Relaxed surfaces of IrSiPo (P21/c)

Miller indices refer to the conventional cell with roughly a = 6.5 Å, b = 6.4 Å, c = 6.5 Å, beta = 114.0°. A slab's termination, or an adsorbate's site, needn't be the most stable one. Unless it was free, the lattice is the bulk crystal's, which may come from another functional.

A (100) slab (8 Ir, 8 Po and 8 Si atoms), relaxed in r2SCAN:
24
Lattice="6.4183 0 0 0 6.4807 0 0 0 24.3964" pbc="T T F"
Po 3.839 1.828 6.976
Po 5.789 5.069 6.976
Ir 0.114 0.996 8.076
Ir 3.095 4.236 8.076
Si 2.254 0.032 8.388
Si 0.955 3.272 8.388
Si 5.405 0.5 10.01
Si 4.222 3.741 10.01
Ir 6.277 2.684 10.419
Ir 3.351 5.924 10.419
Po 2.449 1.957 11.24
Po 0.76 5.198 11.24
Po 5.658 2.53 13.156
Po 3.969 5.771 13.156
Ir 3.068 1.804 13.977
Ir 0.141 5.044 13.977
Si 1.013 0.747 14.387
Si 2.196 3.987 14.387
Si 4.164 1.216 16.008
Si 5.463 4.456 16.008
Ir 6.305 0.251 16.32
Ir 3.323 3.492 16.32
Po 0.63 2.659 17.42
Po 2.58 5.9 17.42
